Relaxed structures from a DFT study of the N vacancy at the intrinsic stacking fault on (111) in GaN (F-43m)

They can include metastable forms and reference structures, such as a clean host or a free molecule. Learned potentials proposed many of the starting structures, and made any amorphous part.

A guest at one site (Ga96N95, charge +1), relaxed in r2SCAN:
191
Lattice="9.543 -5.5097 0 0 11.0193 0 0 0 20.7713" pbc="T T T"
Ga 4.773 -2.756 0.001
Ga 7.953 -2.755 0.001
Ga 0 0 0.002
Ga 3.182 0 0.002
Ga 6.362 0 0
Ga 1.591 2.755 0.001
Ga 4.771 2.754 0.001
Ga 7.953 2.754 0.001
Ga 0 5.51 0.001
Ga 3.181 5.509 0
Ga 6.362 5.509 0.001
Ga 1.591 8.264 0.002
N 4.774 -2.756 1.954
N 7.953 -2.755 1.955
N 0 0 1.956
N 3.181 -0.001 1.955
N 6.362 0 1.952
N 1.59 2.755 1.955
N 4.77 2.753 1.954
N 7.952 2.755 1.955
N 0 5.511 1.954
N 3.181 5.509 1.952
N 6.362 5.509 1.955
N 1.591 8.264 1.955
Ga 6.364 -3.674 2.597
Ga 1.591 -0.919 2.595
Ga 4.773 -0.919 2.594
Ga 7.953 -0.917 2.594
Ga 0 1.837 2.595
Ga 3.18 1.835 2.597
Ga 6.361 1.835 2.594
Ga 1.591 4.592 2.594
Ga 4.771 4.59 2.594
Ga 7.952 4.591 2.595
Ga 0 7.347 2.597
Ga 3.182 7.345 2.594
N 4.773 -0.92 4.549
N 7.953 -0.917 4.549
N 6.361 1.835 4.549
N 1.591 4.593 4.549
N 4.77 4.59 4.549
N 3.183 7.345 4.549
N 6.366 -3.676 4.557
N 1.591 -0.919 4.555
N 0 1.836 4.555
N 3.178 1.834 4.557
N 7.953 4.591 4.555
N 0 7.35 4.557
Ga 7.956 -4.593 5.187
Ga 3.185 -1.839 5.188
Ga 6.364 -1.836 5.19
Ga 1.588 0.916 5.187
Ga 4.772 0.916 5.19
Ga 7.951 0.919 5.19
Ga 0 3.677 5.188
Ga 3.18 3.674 5.19
Ga 6.358 3.671 5.188
Ga 1.593 6.428 5.19
Ga 4.772 6.426 5.19
Ga 0 9.186 5.187
N 3.184 -1.838 7.144
N 6.365 -1.838 7.146
N 4.77 0.916 7.146
N 7.952 0.921 7.146
N 0 3.675 7.144
N 3.179 3.672 7.146
N 6.36 3.671 7.144
N 1.591 6.43 7.146
N 4.774 6.426 7.146
N 7.959 -4.595 7.166
N 1.585 0.914 7.166
N 0 9.189 7.166
Ga 4.775 -2.757 7.788
Ga 7.955 -2.747 7.786
Ga 0 0 7.772
Ga 3.187 -0.007 7.786
Ga 6.362 -0.001 7.788
Ga 1.588 2.763 7.786
Ga 4.768 2.752 7.788
Ga 7.944 2.752 7.786
Ga 0 5.513 7.788
Ga 3.181 5.509 7.788
Ga 6.356 5.503 7.786
Ga 1.6 8.262 7.786
N 4.773 -2.756 9.738
N 7.965 -2.768 9.738
N 3.164 -0.005 9.737
N 6.362 0 9.739
N 1.578 2.742 9.737
N 4.77 2.753 9.738
N 7.957 2.772 9.737
N 0 5.511 9.738
N 3.181 5.51 9.739
N 6.38 5.505 9.738
N 1.586 8.282 9.737
Ga 7.941 -4.585 10.394
Ga 3.187 -1.84 10.394
Ga 6.36 -1.838 10.392
Ga 1.602 0.925 10.393
Ga 4.772 0.921 10.392
Ga 7.955 0.916 10.392
Ga 0 3.68 10.394
Ga 3.184 3.672 10.392
Ga 6.356 3.669 10.394
Ga 1.588 6.426 10.392
Ga 4.771 6.43 10.392
Ga 0 9.169 10.393
N 7.963 -4.598 12.322
N 3.184 -1.839 12.333
N 6.365 -1.839 12.332
N 1.58 0.912 12.322
N 4.768 0.916 12.332
N 7.953 0.922 12.332
N 0 3.676 12.333
N 3.178 3.671 12.332
N 6.359 3.671 12.333
N 1.59 6.431 12.332
N 4.775 6.426 12.332
N 0 9.195 12.322
Ga 4.775 -2.757 12.988
Ga 7.956 -2.749 12.985
Ga 0 0 13
Ga 3.185 -0.007 12.985
Ga 6.362 0 12.985
Ga 1.587 2.761 12.985
Ga 4.768 2.752 12.988
Ga 7.945 2.754 12.985
Ga 0 5.514 12.988
Ga 3.181 5.509 12.985
Ga 6.358 5.503 12.985
Ga 1.598 8.264 12.985
N 4.772 -2.755 14.929
N 7.953 -2.758 14.926
N 0 0 14.933
N 3.179 0.001 14.926
N 6.362 0 14.928
N 1.59 2.751 14.926
N 4.772 2.755 14.929
N 7.955 2.756 14.926
N 0 5.509 14.929
N 3.181 5.509 14.928
N 6.365 5.51 14.926
N 1.589 8.266 14.926
Ga 6.362 -3.673 15.583
Ga 1.592 -0.919 15.586
Ga 4.772 -0.918 15.582
Ga 7.953 -0.919 15.582
Ga 0 1.837 15.586
Ga 3.182 1.836 15.583
Ga 6.363 1.836 15.582
Ga 1.591 4.591 15.582
Ga 4.772 4.591 15.582
Ga 7.952 4.59 15.586
Ga 0 7.345 15.583
Ga 3.181 7.346 15.582
N 6.363 -3.674 17.527
N 1.591 -0.919 17.529
N 4.771 -0.918 17.527
N 7.953 -0.919 17.527
N 0 1.836 17.529
N 3.181 1.836 17.527
N 6.363 1.836 17.527
N 1.591 4.59 17.527
N 4.772 4.591 17.527
N 7.953 4.591 17.529
N 0 7.346 17.527
N 3.181 7.346 17.527
Ga 7.953 -4.592 18.179
Ga 3.182 -1.837 18.179
Ga 6.362 -1.837 18.177
Ga 1.591 0.918 18.179
Ga 4.772 0.918 18.177
Ga 7.953 0.918 18.177
Ga 0 3.673 18.179
Ga 3.182 3.673 18.177
Ga 6.362 3.672 18.179
Ga 1.591 6.427 18.177
Ga 4.772 6.428 18.177
Ga 0 9.182 18.179
N 7.953 -4.592 20.128
N 3.182 -1.837 20.127
N 6.363 -1.837 20.126
N 1.591 0.918 20.128
N 4.772 0.918 20.126
N 7.953 0.918 20.126
N 0 3.673 20.127
N 3.181 3.673 20.126
N 6.362 3.672 20.127
N 1.591 6.428 20.126
N 4.772 6.427 20.126
N 0 9.182 20.128

A guest at one site (Ga96N95, charge +1), relaxed in r2SCAN:
191
Lattice="9.543 -5.5097 0 0 11.0193 0 0 0 20.7713" pbc="T T T"
Ga 4.771 -2.755 0.004
Ga 7.952 -2.754 0.003
Ga 0 0 0.003
Ga 3.181 0 0.003
Ga 6.362 0 0.004
Ga 1.591 2.755 0.003
Ga 4.773 2.755 0.003
Ga 7.953 2.755 0.004
Ga 0 5.509 0.004
Ga 3.181 5.509 0.004
Ga 6.363 5.51 0.004
Ga 1.591 8.263 0.003
N 4.772 -2.755 1.953
N 7.953 -2.755 1.952
N 0 0 1.952
N 3.181 0 1.952
N 6.362 0 1.953
N 1.591 2.755 1.952
N 4.772 2.755 1.952
N 7.953 2.755 1.953
N 0 5.51 1.953
N 3.181 5.51 1.953
N 6.362 5.509 1.953
N 1.591 8.264 1.952
Ga 6.362 -3.673 2.599
Ga 1.591 -0.919 2.598
Ga 4.772 -0.918 2.598
Ga 7.953 -0.918 2.598
Ga 0 1.837 2.598
Ga 3.181 1.837 2.598
Ga 6.362 1.836 2.598
Ga 1.591 4.591 2.598
Ga 4.772 4.591 2.598
Ga 7.953 4.591 2.598
Ga 0 7.346 2.599
Ga 3.181 7.346 2.598
N 6.363 -3.674 4.551
N 1.591 -0.918 4.552
N 4.772 -0.918 4.551
N 7.954 -0.919 4.551
N 0 1.836 4.552
N 3.181 1.836 4.552
N 6.362 1.836 4.551
N 1.591 4.591 4.551
N 4.771 4.591 4.551
N 7.953 4.591 4.551
N 0 7.347 4.551
N 3.181 7.347 4.551
Ga 7.953 -4.592 5.193
Ga 3.182 -1.836 5.193
Ga 6.363 -1.837 5.192
Ga 1.591 0.918 5.191
Ga 4.772 0.918 5.193
Ga 7.953 0.918 5.192
Ga 0.001 3.673 5.193
Ga 3.181 3.673 5.193
Ga 6.362 3.673 5.192
Ga 1.591 6.428 5.192
Ga 4.772 6.428 5.192
Ga 0 9.183 5.193
N 6.362 -1.837 7.147
N 7.953 0.918 7.148
N 6.362 3.673 7.147
N 1.591 6.428 7.147
N 4.772 6.428 7.148
N 7.955 -4.592 7.152
N 3.181 -1.834 7.152
N 1.591 0.918 7.152
N 4.77 0.917 7.152
N 0.002 3.672 7.152
N 3.18 3.672 7.152
N 0.001 9.185 7.152
Ga 4.773 -2.755 7.788
Ga 7.951 -2.754 7.788
Ga 0.001 0.001 7.786
Ga 3.18 0.001 7.786
Ga 6.363 -0.001 7.788
Ga 1.591 2.754 7.786
Ga 4.774 2.756 7.788
Ga 7.952 2.754 7.788
Ga 0 5.511 7.788
Ga 3.181 5.511 7.788
Ga 6.361 5.509 7.788
Ga 1.591 8.262 7.788
N 4.77 -2.753 9.743
N 7.951 -2.754 9.742
N 6.36 0.001 9.743
N 4.774 2.756 9.742
N 7.955 2.756 9.743
N 0.001 5.507 9.743
N 3.181 5.507 9.743
N 6.364 5.511 9.743
N 1.591 8.262 9.742
N 0.006 0.003 9.762
N 3.176 0.003 9.762
N 1.591 2.748 9.762
Ga 7.946 -4.585 10.38
Ga 6.36 -1.835 10.383
Ga 9.535 -1.834 10.38
Ga 1.591 0.918 10.365
Ga 4.778 0.925 10.38
Ga 7.953 0.918 10.381
Ga 3.19 3.675 10.38
Ga 6.365 3.675 10.383
Ga 1.591 6.425 10.383
Ga 4.772 6.428 10.381
Ga 0.003 9.174 10.38
Ga 3.179 9.174 10.38
N 7.97 -4.586 12.332
N 3.168 -1.824 12.332
N 6.361 -1.836 12.334
N 4.755 0.923 12.332
N 7.953 0.918 12.333
N 0.005 3.656 12.332
N 3.177 3.656 12.332
N 6.364 3.674 12.334
N 1.591 6.426 12.334
N 4.772 6.428 12.333
N 0.013 9.195 12.332
Ga 4.774 -2.754 12.984
Ga 7.947 -2.751 12.989
Ga 3.195 -0.008 12.984
Ga 6.363 -0.002 12.984
Ga 1.591 2.77 12.984
Ga 4.778 2.758 12.989
Ga 7.95 2.755 12.984
Ga 0.002 5.511 12.984
Ga 3.18 5.511 12.984
Ga 6.361 5.507 12.984
Ga 9.528 5.501 12.985
Ga 1.591 8.257 12.989
N 4.768 -2.754 14.927
N 7.951 -2.754 14.929
N 0.013 0.007 14.914
N 3.169 0.007 14.914
N 6.359 0.003 14.927
N 1.591 2.74 14.913
N 4.774 2.756 14.929
N 7.956 2.756 14.927
N -0.001 5.506 14.927
N 3.182 5.506 14.927
N 6.365 5.512 14.927
N 1.591 8.262 14.929
Ga 6.36 -3.672 15.585
Ga 9.537 -3.669 15.584
Ga 4.775 -0.92 15.579
Ga 7.95 -0.917 15.585
Ga 3.187 1.84 15.584
Ga 6.365 1.838 15.585
Ga 1.591 4.595 15.579
Ga 4.774 4.593 15.585
Ga 7.949 4.589 15.579
Ga 0 7.343 15.585
Ga 3.181 7.343 15.585
Ga 1.591 10.094 15.584
N 6.361 -3.672 17.527
N 1.591 -0.918 17.523
N 4.767 -0.916 17.52
N 7.951 -0.918 17.527
N 0.001 1.836 17.523
N 3.18 1.836 17.523
N 6.363 1.838 17.527
N 1.591 4.586 17.52
N 4.773 4.592 17.527
N 7.957 4.594 17.52
N 0.001 7.344 17.527
N 3.181 7.344 17.527
Ga 7.952 -4.59 18.179
Ga 6.36 -1.835 18.179
Ga 9.541 -1.837 18.179
Ga 1.591 0.918 18.179
Ga 4.773 0.92 18.179
Ga 7.953 0.918 18.182
Ga 3.183 3.673 18.179
Ga 6.364 3.674 18.179
Ga 1.591 6.425 18.179
Ga 4.772 6.428 18.182
Ga 0.001 9.181 18.179
Ga 3.18 9.181 18.179
N 7.953 -4.591 20.124
N 3.181 -1.837 20.124
N 6.361 -1.836 20.124
N 1.591 0.918 20.123
N 4.771 0.918 20.124
N 7.953 0.918 20.126
N 0 3.673 20.124
N 3.181 3.673 20.124
N 6.364 3.674 20.124
N 1.591 6.426 20.124
N 4.772 6.428 20.126
N 0.001 9.183 20.124

A guest at one site (Ga96N95, charge +1), relaxed in r2SCAN:
191
Lattice="9.543 -5.5097 0 0 11.0193 0 0 0 20.7713" pbc="T T T"
Ga 7.953 -2.755 -0.001
Ga 4.771 2.755 0
Ga 1.591 8.266 0
N 4.773 -2.755 1.953
N 7.955 -2.756 1.959
N 0 0 1.957
N 3.181 0 1.957
N 6.363 -0.001 1.953
N 1.591 2.755 1.957
N 4.769 2.753 1.959
N 7.951 2.754 1.953
N 0 5.511 1.953
N 3.181 5.511 1.953
N 6.361 5.509 1.953
N 1.591 8.268 1.959
Ga 1.591 -0.916 2.588
Ga 4.775 -0.92 2.592
Ga 7.954 -0.917 2.593
Ga 0.002 1.836 2.588
Ga 3.179 1.836 2.588
Ga 6.362 1.835 2.593
Ga 9.541 1.837 2.593
Ga 1.591 4.596 2.592
Ga 4.77 4.593 2.593
Ga 7.949 4.59 2.592
Ga 3.183 7.347 2.593
Ga 6.362 7.345 2.593
N 6.364 -3.674 4.55
N 4.773 -0.919 4.548
N 7.955 -0.919 4.55
N 1.591 4.593 4.548
N 7.951 4.591 4.548
N 0 7.349 4.55
N 3.181 7.349 4.55
N 1.591 -0.912 4.565
N 0.005 1.834 4.565
N 3.175 1.834 4.566
N 6.36 1.835 4.55
N 4.769 4.59 4.55
Ga 3.189 -1.838 5.188
Ga 6.364 -1.838 5.189
Ga 1.59 0.919 5.159
Ga 4.777 0.913 5.188
Ga 7.953 0.919 5.19
Ga 0.002 3.681 5.188
Ga 3.179 3.681 5.188
Ga 6.36 3.672 5.189
Ga 9.536 3.671 5.188
Ga 1.591 6.431 5.189
Ga 4.772 6.428 5.19
Ga 7.947 6.423 5.188
N 7.97 -4.589 7.141
N 3.17 -1.822 7.141
N 6.362 -1.836 7.142
N 4.754 0.921 7.141
N 7.953 0.919 7.143
N 0.007 3.657 7.141
N 3.174 3.657 7.141
N 6.362 3.674 7.142
N 1.591 6.428 7.142
N 4.772 6.428 7.143
N 0.011 9.197 7.141
Ga 4.775 -2.753 7.798
Ga 7.949 -2.752 7.798
Ga 3.193 -0.006 7.803
Ga 6.363 -0.003 7.798
Ga 1.591 2.768 7.802
Ga 4.776 2.757 7.798
Ga 7.949 2.757 7.798
Ga 0.003 5.513 7.798
Ga 3.178 5.513 7.798
Ga 6.362 5.506 7.798
Ga 9.533 5.504 7.802
Ga 1.591 8.26 7.798
N 4.769 -2.752 9.738
N 7.95 -2.753 9.738
N 0.011 0.006 9.729
N 3.171 0.006 9.729
N 6.359 0.002 9.738
N 1.591 2.743 9.729
N 4.774 2.757 9.738
N 7.955 2.757 9.738
N 0.001 5.507 9.738
N 3.181 5.507 9.738
N 6.365 5.511 9.738
N 1.591 8.262 9.738
Ga 7.949 -4.585 10.392
Ga 6.359 -1.835 10.395
Ga 9.536 -1.836 10.393
Ga 1.591 0.919 10.408
Ga 4.776 0.925 10.393
Ga 7.953 0.919 10.393
Ga 3.188 3.674 10.393
Ga 6.365 3.675 10.395
Ga 1.591 6.425 10.395
Ga 4.772 6.428 10.393
Ga 0.004 9.177 10.392
Ga 3.178 9.177 10.393
N 7.955 -4.592 12.332
N 3.181 -1.834 12.332
N 6.363 -1.837 12.335
N 1.591 0.919 12.34
N 4.769 0.917 12.332
N 7.953 0.919 12.334
N 0.002 3.672 12.332
N 3.179 3.672 12.332
N 6.362 3.673 12.335
N 1.591 6.429 12.335
N 4.772 6.428 12.334
N 0 9.186 12.332
Ga 4.772 -2.755 12.986
Ga 7.953 -2.755 12.986
Ga 3.182 0 12.99
Ga 6.362 0 12.986
Ga 1.591 2.757 12.99
Ga 4.771 2.755 12.986
Ga 7.952 2.755 12.986
Ga 0 5.51 12.986
Ga 3.181 5.51 12.986
Ga 6.362 5.51 12.986
Ga 9.542 5.509 12.99
Ga 1.591 8.265 12.986
N 4.771 -2.754 14.931
N 7.953 -2.755 14.93
N 0 0 14.933
N 3.181 0 14.933
N 6.362 0 14.931
N 1.591 2.755 14.933
N 4.771 2.755 14.93
N 7.953 2.755 14.93
N 0 5.509 14.93
N 3.181 5.509 14.93
N 6.362 5.51 14.93
N 1.591 8.265 14.93
Ga 6.362 -3.673 15.581
Ga 1.591 -0.919 15.583
Ga 4.772 -0.918 15.582
Ga 7.952 -0.918 15.581
Ga 0 1.837 15.583
Ga 3.181 1.837 15.583
Ga 6.362 1.837 15.581
Ga 1.591 4.592 15.582
Ga 4.772 4.592 15.581
Ga 7.952 4.591 15.582
Ga 0 7.346 15.581
Ga 3.181 7.346 15.581
N 6.362 -3.673 17.529
N 1.591 -0.918 17.531
N 4.772 -0.918 17.531
N 7.953 -0.918 17.529
N 0 1.837 17.531
N 3.181 1.837 17.531
N 6.362 1.837 17.529
N 1.591 4.592 17.531
N 4.771 4.591 17.529
N 7.952 4.591 17.531
N 0 7.347 17.529
N 3.181 7.347 17.529
Ga 7.952 -4.591 18.176
Ga 3.181 -1.837 18.176
Ga 6.363 -1.837 18.176
Ga 1.591 0.918 18.176
Ga 4.772 0.918 18.176
Ga 7.953 0.918 18.175
Ga 0 3.674 18.176
Ga 3.181 3.674 18.176
Ga 6.361 3.673 18.176
Ga 1.591 6.429 18.176
Ga 4.772 6.428 18.175
Ga 0 9.183 18.176
N 7.952 -4.591 20.129
N 3.181 -1.836 20.129
N 6.363 -1.837 20.129
N 1.591 0.918 20.129
N 4.772 0.918 20.129
N 7.953 0.918 20.126
N 0 3.673 20.129
N 3.181 3.673 20.129
N 6.361 3.672 20.129
N 1.591 6.43 20.129
N 4.772 6.428 20.126
N 0 9.183 20.129
Ga 4.772 -2.755 20.769
Ga -0.001 0 20.769
Ga 3.182 0 20.769
Ga 6.363 0 20.769
Ga 1.591 2.756 20.769
Ga 7.952 2.754 20.769
Ga 0 5.511 20.769
Ga 3.181 5.511 20.769
Ga 6.361 5.509 20.769

A guest at one site (Ga96N95, charge +1), relaxed in r2SCAN:
191
Lattice="9.543 -5.5097 0 0 11.0193 0 0 0 20.7713" pbc="T T T"
Ga 4.77 -2.754 0.005
Ga 7.951 -2.755 0.006
Ga 0 0 0.006
Ga 3.182 0.001 0.006
Ga 6.362 0 0.008
Ga 1.593 2.755 0.006
Ga 4.774 2.756 0.005
Ga 7.954 2.753 0.006
Ga 0 5.507 0.005
Ga 3.181 5.509 0.008
Ga 6.362 5.511 0.006
Ga 1.59 8.263 0.006
N 4.771 -2.754 1.95
N 7.953 -2.755 1.95
N 0 0 1.95
N 3.181 0 1.95
N 6.363 0 1.952
N 1.591 2.754 1.95
N 4.773 2.755 1.95
N 7.953 2.755 1.95
N 0 5.508 1.95
N 3.181 5.509 1.952
N 6.363 5.51 1.95
N 1.591 8.264 1.95
Ga 6.362 -3.673 2.601
Ga 1.591 -0.918 2.601
Ga 4.772 -0.918 2.602
Ga 7.953 -0.919 2.602
Ga 0.001 1.836 2.601
Ga 3.182 1.837 2.601
Ga 6.363 1.836 2.602
Ga 1.591 4.591 2.602
Ga 4.772 4.592 2.602
Ga 7.953 4.591 2.601
Ga 0.001 7.345 2.601
Ga 3.181 7.346 2.602
N 6.362 -3.673 4.55
N 3.182 1.836 4.55
N 0.001 7.346 4.55
N 1.591 -0.918 4.55
N 4.772 -0.919 4.551
N 7.953 -0.919 4.551
N 0.001 1.836 4.55
N 6.363 1.837 4.551
N 1.591 4.591 4.551
N 4.772 4.591 4.551
N 7.953 4.591 4.55
N 3.181 7.346 4.551
Ga 7.953 -4.591 5.195
Ga 3.181 -1.837 5.196
Ga 6.363 -1.837 5.196
Ga 1.591 0.918 5.195
Ga 4.772 0.918 5.196
Ga 7.953 0.918 5.196
Ga 0.001 3.673 5.196
Ga 3.182 3.673 5.196
Ga 6.363 3.673 5.196
Ga 1.591 6.428 5.196
Ga 4.772 6.428 5.196
Ga 0.001 9.182 5.195
N 7.953 -4.592 7.149
N 3.181 -1.837 7.149
N 6.363 -1.837 7.148
N 1.591 0.918 7.149
N 4.772 0.918 7.148
N 7.953 0.919 7.148
N 0.001 3.673 7.149
N 3.181 3.673 7.148
N 6.363 3.673 7.149
N 1.591 6.428 7.148
N 4.772 6.428 7.148
N 0.001 9.183 7.149
Ga 4.772 -2.755 7.791
Ga 7.953 -2.755 7.792
Ga 0.001 0 7.789
Ga 3.182 0 7.792
Ga 6.363 0 7.791
Ga 1.591 2.755 7.792
Ga 4.772 2.754 7.791
Ga 7.953 2.754 7.792
Ga 0.001 5.51 7.791
Ga 3.182 5.509 7.791
Ga 6.362 5.51 7.792
Ga 1.591 8.264 7.792
N 4.772 -2.755 9.744
N 7.953 -2.756 9.748
N 0.001 0 9.748
N 3.18 0 9.748
N 6.363 0 9.745
N 1.591 2.753 9.748
N 4.772 2.755 9.744
N 7.954 2.756 9.748
N 0.001 5.51 9.744
N 3.182 5.51 9.745
N 6.364 5.51 9.748
N 1.59 8.265 9.748
Ga 7.953 -4.592 10.377
Ga 3.183 -1.838 10.383
Ga 6.361 -1.836 10.383
Ga 1.591 0.918 10.377
Ga 4.773 0.919 10.383
Ga 7.953 0.917 10.383
Ga 0.001 3.675 10.383
Ga 3.183 3.674 10.383
Ga 6.361 3.672 10.383
Ga 1.591 6.427 10.383
Ga 4.771 6.428 10.383
Ga 0.001 9.183 10.377
N 3.182 -1.837 12.337
N 6.364 -1.838 12.338
N 4.77 0.917 12.338
N 7.953 0.92 12.338
N 0 3.674 12.337
N 3.18 3.671 12.338
N 6.362 3.672 12.337
N 1.59 6.43 12.338
N 4.774 6.427 12.338
N 7.958 -4.594 12.352
N 1.586 0.915 12.352
N 0 9.188 12.352
Ga 0 0 12.94
Ga 4.774 -2.756 12.976
Ga 7.954 -2.748 12.973
Ga 3.187 -0.005 12.973
Ga 6.363 0 12.974
Ga 1.59 2.762 12.973
Ga 4.77 2.754 12.976
Ga 7.946 2.752 12.973
Ga 0 5.512 12.976
Ga 3.181 5.51 12.974
Ga 6.357 5.505 12.973
Ga 1.598 8.262 12.973
N 4.771 -2.755 14.929
N 7.959 -2.771 14.927
N 3.164 0.003 14.927
N 6.363 0 14.929
N 1.585 2.738 14.927
N 4.772 2.755 14.929
N 7.964 2.768 14.927
N 0 5.509 14.929
N 3.181 5.51 14.929
N 6.38 5.513 14.927
N 1.58 8.278 14.927
Ga 6.358 -3.671 15.585
Ga 1.604 -0.926 15.585
Ga 4.773 -0.922 15.583
Ga 7.955 -0.916 15.583
Ga 3.186 1.839 15.585
Ga 6.359 1.837 15.583
Ga 0.001 1.851 15.585
Ga 1.589 4.594 15.583
Ga 4.771 4.588 15.583
Ga 7.94 4.584 15.585
Ga 0 7.341 15.585
Ga 3.185 7.347 15.583
N 6.361 -3.673 17.526
N 1.579 -0.912 17.514
N 4.769 -0.916 17.525
N 7.952 -0.922 17.525
N 0 1.823 17.514
N 3.183 1.837 17.526
N 6.366 1.838 17.525
N 1.592 4.588 17.525
N 4.775 4.594 17.525
N 7.965 4.598 17.514
N 0 7.344 17.526
N 3.178 7.347 17.525
Ga 7.947 -4.588 18.183
Ga 3.185 -1.839 18.178
Ga 6.36 -1.836 18.182
Ga 1.597 0.922 18.183
Ga 4.774 0.92 18.182
Ga 7.953 0.916 18.182
Ga 0 3.677 18.178
Ga 3.184 3.674 18.182
Ga 6.359 3.671 18.178
Ga 1.591 6.425 18.182
Ga 4.77 6.429 18.182
Ga 0 9.175 18.183
N 7.954 -4.592 20.121
N 3.177 -1.834 20.118
N 6.361 -1.836 20.124
N 1.59 0.918 20.121
N 4.773 0.919 20.124
N 7.953 0.917 20.124
N 0 3.668 20.119
N 3.183 3.673 20.124
N 6.367 3.675 20.118
N 1.591 6.426 20.124
N 4.771 6.429 20.124
N 0 9.183 20.121

A guest at one site (Ga96N95, charge +1), relaxed in r2SCAN:
191
Lattice="9.543 -5.5097 0 0 11.0193 0 0 0 20.7713" pbc="T T T"
N 4.771 -2.753 1.949
N 7.958 -2.77 1.948
N 3.163 0.004 1.948
N 6.362 0.001 1.949
N 1.584 2.74 1.948
N 4.771 2.756 1.949
N 7.963 2.77 1.948
N 0 5.511 1.949
N 3.18 5.511 1.949
N 6.379 5.514 1.948
N 1.579 8.28 1.948
Ga 6.357 -3.669 2.605
Ga 1.603 -0.924 2.606
Ga 4.772 -0.92 2.603
Ga 7.954 -0.914 2.603
Ga 3.185 1.84 2.605
Ga 6.358 1.839 2.603
Ga 0 1.853 2.606
Ga 1.588 4.595 2.603
Ga 4.77 4.59 2.603
Ga 7.939 4.585 2.606
Ga 0 7.343 2.605
Ga 3.184 7.348 2.603
N 6.36 -3.671 4.546
N 1.579 -0.91 4.534
N 4.769 -0.915 4.545
N 7.952 -0.921 4.545
N 0 1.824 4.534
N 3.182 1.839 4.546
N 6.365 1.839 4.545
N 1.591 4.589 4.545
N 4.774 4.595 4.545
N 7.964 4.599 4.534
N 0 7.346 4.546
N 3.177 7.349 4.545
Ga 7.946 -4.586 5.203
Ga 3.184 -1.837 5.198
Ga 6.359 -1.834 5.202
Ga 1.597 0.923 5.203
Ga 4.773 0.921 5.202
Ga 7.952 0.917 5.202
Ga 0 3.679 5.198
Ga 3.183 3.675 5.202
Ga 6.358 3.672 5.198
Ga 1.59 6.427 5.202
Ga 4.769 6.431 5.202
Ga 0 9.177 5.203
N 7.953 -4.591 7.141
N 3.176 -1.833 7.138
N 6.36 -1.835 7.143
N 1.589 0.919 7.141
N 4.772 0.921 7.144
N 7.953 0.918 7.143
N 0 3.669 7.138
N 3.182 3.675 7.143
N 6.366 3.677 7.138
N 1.59 6.428 7.144
N 4.77 6.43 7.143
N 0 9.185 7.141
Ga 4.769 -2.752 7.798
Ga 7.951 -2.754 7.798
Ga 0 0.001 7.799
Ga 3.182 0.003 7.798
Ga 6.362 0.001 7.8
Ga 1.592 2.756 7.798
Ga 4.773 2.757 7.798
Ga 7.953 2.755 7.798
Ga 0 5.509 7.798
Ga 3.181 5.511 7.8
Ga 6.361 5.512 7.798
Ga 1.589 8.264 7.798
N 4.77 -2.753 9.74
N 7.952 -2.754 9.741
N 0 0.001 9.741
N 3.181 0.002 9.741
N 6.362 0.001 9.742
N 1.59 2.756 9.741
N 4.772 2.757 9.74
N 7.952 2.756 9.741
N 0 5.51 9.74
N 3.181 5.511 9.742
N 6.362 5.511 9.741
N 1.59 8.266 9.741
Ga 7.952 -4.59 10.391
Ga 3.18 -1.835 10.391
Ga 6.361 -1.835 10.39
Ga 1.59 0.92 10.391
Ga 4.771 0.92 10.39
Ga 7.952 0.919 10.391
Ga 0 3.674 10.391
Ga 3.181 3.674 10.39
Ga 6.362 3.675 10.391
Ga 1.59 6.429 10.391
Ga 4.771 6.43 10.39
Ga 0 9.184 10.391
N 7.952 -4.59 12.338
N 3.181 -1.835 12.338
N 6.362 -1.835 12.337
N 1.59 0.92 12.338
N 4.771 0.92 12.337
N 7.952 0.92 12.337
N 0 3.675 12.338
N 3.181 3.674 12.337
N 6.361 3.674 12.338
N 1.59 6.43 12.337
N 4.771 6.429 12.337
N 0 9.184 12.338
Ga 4.772 -2.754 12.981
Ga 7.952 -2.753 12.981
Ga 0 0.001 12.981
Ga 3.181 0.002 12.981
Ga 6.362 0.001 12.98
Ga 1.59 2.756 12.981
Ga 4.771 2.756 12.981
Ga 7.952 2.756 12.981
Ga 0 5.512 12.981
Ga 3.181 5.511 12.98
Ga 6.361 5.511 12.981
Ga 1.59 8.266 12.981
N 4.772 -2.754 14.934
N 7.952 -2.753 14.934
N 0 0.001 14.935
N 3.181 0.001 14.934
N 6.362 0.001 14.932
N 1.59 2.756 14.934
N 4.77 2.756 14.934
N 7.952 2.756 14.934
N 0 5.513 14.934
N 3.181 5.511 14.932
N 6.362 5.511 14.934
N 1.59 8.266 14.934
Ga 6.362 -3.672 15.576
Ga 1.591 -0.917 15.574
Ga 4.772 -0.917 15.575
Ga 7.952 -0.916 15.575
Ga 0 1.839 15.574
Ga 3.18 1.838 15.576
Ga 6.361 1.837 15.575
Ga 1.59 4.594 15.575
Ga 4.77 4.593 15.575
Ga 7.952 4.593 15.574
Ga 0 7.349 15.576
Ga 3.181 7.347 15.575
N 6.364 -3.673 17.536
N 1.59 -0.917 17.534
N 4.772 -0.918 17.53
N 7.952 -0.915 17.53
N 0 1.838 17.534
N 3.178 1.836 17.536
N 6.36 1.838 17.53
N 1.59 4.594 17.53
N 4.77 4.592 17.53
N 7.952 4.593 17.534
N 3.182 7.347 17.53
N 0 7.351 17.536
Ga 7.954 -4.591 18.165
Ga 3.184 -1.837 18.169
Ga 6.363 -1.834 18.17
Ga 1.588 0.919 18.165
Ga 4.771 0.918 18.17
Ga 7.95 0.92 18.17
Ga 0 3.678 18.169
Ga 3.179 3.676 18.17
Ga 6.358 3.673 18.169
Ga 1.592 6.43 18.17
Ga 4.771 6.428 18.17
Ga 0 9.187 18.165
N 7.958 -4.593 20.142
N 3.182 -1.836 20.125
N 6.364 -1.836 20.127
N 1.585 0.917 20.142
N 4.769 0.918 20.127
N 7.952 0.922 20.127
N 0 3.676 20.125
N 3.178 3.673 20.127
N 6.36 3.674 20.125
N 1.59 6.432 20.127
N 4.773 6.428 20.127
N 0 9.191 20.142
Ga 0 0.002 20.738
Ga 4.773 -2.755 20.767
Ga 7.954 -2.746 20.765
Ga 3.186 -0.004 20.765
Ga 6.362 0.001 20.767
Ga 1.588 2.764 20.765
Ga 4.769 2.755 20.767
Ga 7.945 2.754 20.765
Ga 0 5.514 20.767
Ga 3.181 5.511 20.767
Ga 6.356 5.506 20.765
Ga 1.597 8.264 20.765
